Relaxed surfaces of Li5Cu2Si2 (P-3m1)

Miller indices refer to the conventional cell with roughly a = 4.1 Å, c = 7.8 Å. A slab's termination, or an adsorbate's site, needn't be the most stable one. Unless it was free, the lattice is the bulk crystal's, which may come from another functional.

A (0001) slab (4 Cu, 10 Li and 4 Si atoms), relaxed in r2SCAN:
18
Lattice="4.1052 0 0 -2.0526 3.5552 0 0 0 29.4338" pbc="T T F"
Li 2.053 1.185 7.063
Cu 0 0 8.273
Si 0 2.37 8.466
Li 2.053 1.185 9.613
Li 0 0 10.651
Li 0 2.37 11.593
Si 2.053 1.185 12.627
Cu 0 0 13.015
Li 0 2.37 14.134
Li 2.053 1.185 15.3
Cu 0 0 16.419
Si 0 2.37 16.807
Li 2.053 1.185 17.841
Li 0 0 18.783
Li 0 2.37 19.821
Si 2.053 1.185 20.968
Cu 0 0 21.16
Li 0 2.37 22.371
